Relaxed structures: K(110) on KTaO3(110) (cubic perovskite structure)

The metal film is strained to fit the substrate, and the learned potential PET-MAD placed it. DFT then relaxed the substrate's upper half and the film's two nearest planes, with the rest of the film rigid.

The substrate's slab alone (18 K, 54 O and 18 Ta atoms), relaxed in r2SCAN+rVV10:
90
Lattice="-11.2599 0 0 5.6299 -11.9429 0 0 0 32.7112" pbc="T T F"
O -1.664 -9.952 5.5
O 3.966 -9.952 5.5
O -7.294 -5.971 5.5
O -1.664 -5.971 5.5
O -7.294 -1.99 5.5
O -1.664 -1.99 5.5
K -5.757 -7.962 6.349
K -0.127 -7.962 6.349
K -5.757 -3.981 6.349
K -0.127 -3.981 6.349
K -5.757 0 6.349
K -0.127 0 6.349
O -3.111 -7.961 6.815
O 2.519 -7.961 6.815
O -8.741 -3.981 6.815
O -3.111 -3.981 6.815
O -8.741 0 6.815
O -3.111 0 6.815
Ta -2.76 -9.953 6.911
Ta 2.87 -9.953 6.911
Ta -8.39 -5.972 6.911
Ta -2.76 -5.972 6.911
Ta -8.39 -1.991 6.911
Ta -2.76 -1.991 6.911
O -4.484 -9.952 8.116
O 1.146 -9.952 8.116
O -4.484 -5.971 8.116
O 1.146 -5.971 8.116
O -10.114 -1.99 8.116
O -4.484 -1.99 8.116
O -1.571 -9.952 8.311
O 4.059 -9.952 8.311
O -7.201 -5.971 8.311
O -1.571 -5.971 8.311
O -7.201 -1.99 8.311
O -1.571 -1.99 8.311
Ta -5.63 -9.952 9.638
Ta 0 -9.952 9.638
O -5.63 -7.962 9.638
K -2.815 -7.962 9.638
O 0 -7.962 9.638
K 2.815 -7.962 9.638
Ta -5.63 -5.971 9.638
Ta 0 -5.971 9.638
K -8.445 -3.981 9.638
O -5.63 -3.981 9.638
K -2.815 -3.981 9.638
O 0 -3.981 9.638
Ta -5.63 -1.99 9.638
Ta 0 -1.99 9.638
K -8.445 0 9.638
O -5.63 0 9.638
K -2.815 0 9.638
O 0 0 9.638
O -7.196 -1.987 10.95
O -1.534 -10.011 10.981
O 4.064 -9.956 10.95
O -7.117 -5.971 11.01
O -1.534 -1.932 10.981
O -4.443 -9.991 11.128
O 1.198 -9.923 11.124
O -4.391 -5.971 11.077
O 1.292 -5.971 11.056
O -10.062 -2.02 11.124
O -4.443 -1.951 11.128
O -1.412 -5.971 11.249
Ta -2.756 -9.977 12.36
Ta 2.941 -9.91 12.394
O -2.996 -8.006 12.372
Ta -8.312 -5.972 12.396
Ta -3.049 -5.972 12.373
O -2.996 -3.937 12.373
Ta -8.319 -2.033 12.394
Ta -2.755 -1.966 12.36
O 2.546 -11.88 12.504
O 2.507 -7.938 12.527
O -8.752 -4.005 12.527
O -8.714 -0.063 12.503
K -0.132 -7.993 12.568
K -0.132 -3.95 12.568
K -0.101 -11.919 12.794
K -0.1 -0.024 12.792
O -1.679 -9.947 13.788
O 4.102 -9.904 13.757
O -7.157 -2.037 13.757
O -1.676 -1.995 13.787
O -7.298 -5.971 13.878
O -3.633 -5.971 14.074
K -5.56 -7.873 14.211
K -5.559 -4.069 14.202

The strained film alone (28 K atoms), relaxed in r2SCAN+rVV10:
28
Lattice="-11.2599 0 0 5.6299 -11.9429 0 0 0 32.7112" pbc="T T F"
K -2.794 -2.772 14.522
K -2.039 -8.549 15.521
K 1.988 -9.686 15.827
K -5.834 -6.247 15.948
K -6.763 -1.494 15.938
K 0.97 -4.468 16.023
K -5.335 -11.512 16.078
K -3.041 -2.923 19.101
K -0.679 -11.358 19.632
K -3.911 -8.148 19.648
K 0.115 -6.584 19.638
K 3.479 -9.849 19.816
K -7.117 -4.66 19.77
K -10.204 -1.43 19.826
K -4.21 -10.72 23.415
K -0.188 -9.014 23.415
K -7.427 -7.308 23.415
K -3.406 -5.601 23.415
K 0.616 -3.895 23.415
K -6.623 -2.189 23.415
K -2.601 -0.483 23.415
K -0.591 -11.573 27.164
K 3.431 -9.867 27.164
K -3.808 -8.161 27.164
K 0.214 -6.454 27.164
K -7.025 -4.748 27.164
K -3.003 -3.042 27.164
K -10.242 -1.336 27.164

The substrate's slab alone (18 K, 54 O and 18 Ta atoms), relaxed in r2SCAN+rVV10:
90
Lattice="-11.2599 0 0 5.6299 -11.9429 0 0 0 32.7112" pbc="T T F"
O -1.664 -9.952 5.5
O 3.966 -9.952 5.5
O -7.294 -5.971 5.5
O -1.664 -5.971 5.5
O -7.294 -1.99 5.5
O -1.664 -1.99 5.5
K -5.757 -7.962 6.349
K -0.127 -7.962 6.349
K -5.757 -3.981 6.349
K -0.127 -3.981 6.349
K -5.757 0 6.349
K -0.127 0 6.349
O -3.111 -7.961 6.815
O 2.519 -7.961 6.815
O -8.741 -3.981 6.815
O -3.111 -3.981 6.815
O -8.741 0 6.815
O -3.111 0 6.815
Ta -2.76 -9.953 6.911
Ta 2.87 -9.953 6.911
Ta -8.39 -5.972 6.911
Ta -2.76 -5.972 6.911
Ta -8.39 -1.991 6.911
Ta -2.76 -1.991 6.911
O -4.484 -9.952 8.116
O 1.146 -9.952 8.116
O -4.484 -5.971 8.116
O 1.146 -5.971 8.116
O -10.114 -1.99 8.116
O -4.484 -1.99 8.116
O -1.571 -9.952 8.311
O 4.059 -9.952 8.311
O -7.201 -5.971 8.311
O -1.571 -5.971 8.311
O -7.201 -1.99 8.311
O -1.571 -1.99 8.311
Ta -5.63 -9.952 9.638
Ta 0 -9.952 9.638
O -5.63 -7.962 9.638
K -2.815 -7.962 9.638
O 0 -7.962 9.638
K 2.815 -7.962 9.638
Ta -5.63 -5.971 9.638
Ta 0 -5.971 9.638
K -8.445 -3.981 9.638
O -5.63 -3.981 9.638
K -2.815 -3.981 9.638
O 0 -3.981 9.638
Ta -5.63 -1.99 9.638
Ta 0 -1.99 9.638
K -8.445 0 9.638
O -5.63 0 9.638
K -2.815 0 9.638
O 0 0 9.638
O -1.574 -9.952 10.961
O 4.056 -9.952 10.961
O -7.204 -5.971 10.961
O -1.574 -5.971 10.961
O -7.204 -1.99 10.961
O -1.574 -1.99 10.961
O -4.489 -9.952 11.164
O 1.141 -9.952 11.164
O -4.489 -5.971 11.164
O 1.141 -5.971 11.164
O -10.119 -1.99 11.164
O -4.489 -1.99 11.164
Ta -2.761 -9.952 12.362
Ta 2.868 -9.952 12.362
Ta -8.391 -5.971 12.362
Ta -2.761 -5.971 12.362
Ta -8.391 -1.99 12.362
Ta -2.761 -1.99 12.362
O -3.111 -7.962 12.457
O 2.519 -7.962 12.457
O -8.741 -3.981 12.457
O -3.111 -3.981 12.457
O -8.741 0 12.457
O -3.111 0 12.457
K -5.758 -7.961 12.93
K -0.128 -7.961 12.93
K -5.758 -3.98 12.93
K -0.128 -3.98 12.93
K -5.758 0 12.93
K -0.128 0 12.93
O -1.669 -9.952 13.775
O 3.961 -9.952 13.775
O -7.299 -5.971 13.775
O -1.669 -5.971 13.775
O -7.299 -1.99 13.775
O -1.669 -1.99 13.775

The strained film alone (28 K atoms), relaxed in r2SCAN+rVV10:
28
Lattice="-11.2599 0 0 5.6299 -11.9429 0 0 0 32.7112" pbc="T T F"
K -4.474 -10.315 15.959
K -0.453 -8.609 15.959
K -7.692 -6.902 15.959
K -3.67 -5.196 15.959
K 0.351 -3.49 15.959
K -6.887 -1.784 15.959
K -2.866 -0.078 15.959
K -0.86 -11.165 19.831
K 3.161 -9.459 19.831
K -4.077 -7.753 19.831
K -0.056 -6.047 19.831
K -7.294 -4.341 19.831
K -3.273 -2.634 19.831
K -10.511 -0.928 19.831
K -4.476 -10.314 23.526
K -0.455 -8.608 23.526
K -7.693 -6.902 23.526
K -3.672 -5.196 23.526
K 0.35 -3.49 23.526
K -6.889 -1.784 23.526
K -2.867 -0.078 23.526
K -0.857 -11.167 27.275
K 3.165 -9.461 27.275
K -4.074 -7.755 27.275
K -0.052 -6.049 27.275
K -7.291 -4.343 27.275
K -3.27 -2.637 27.275
K -10.508 -0.931 27.275
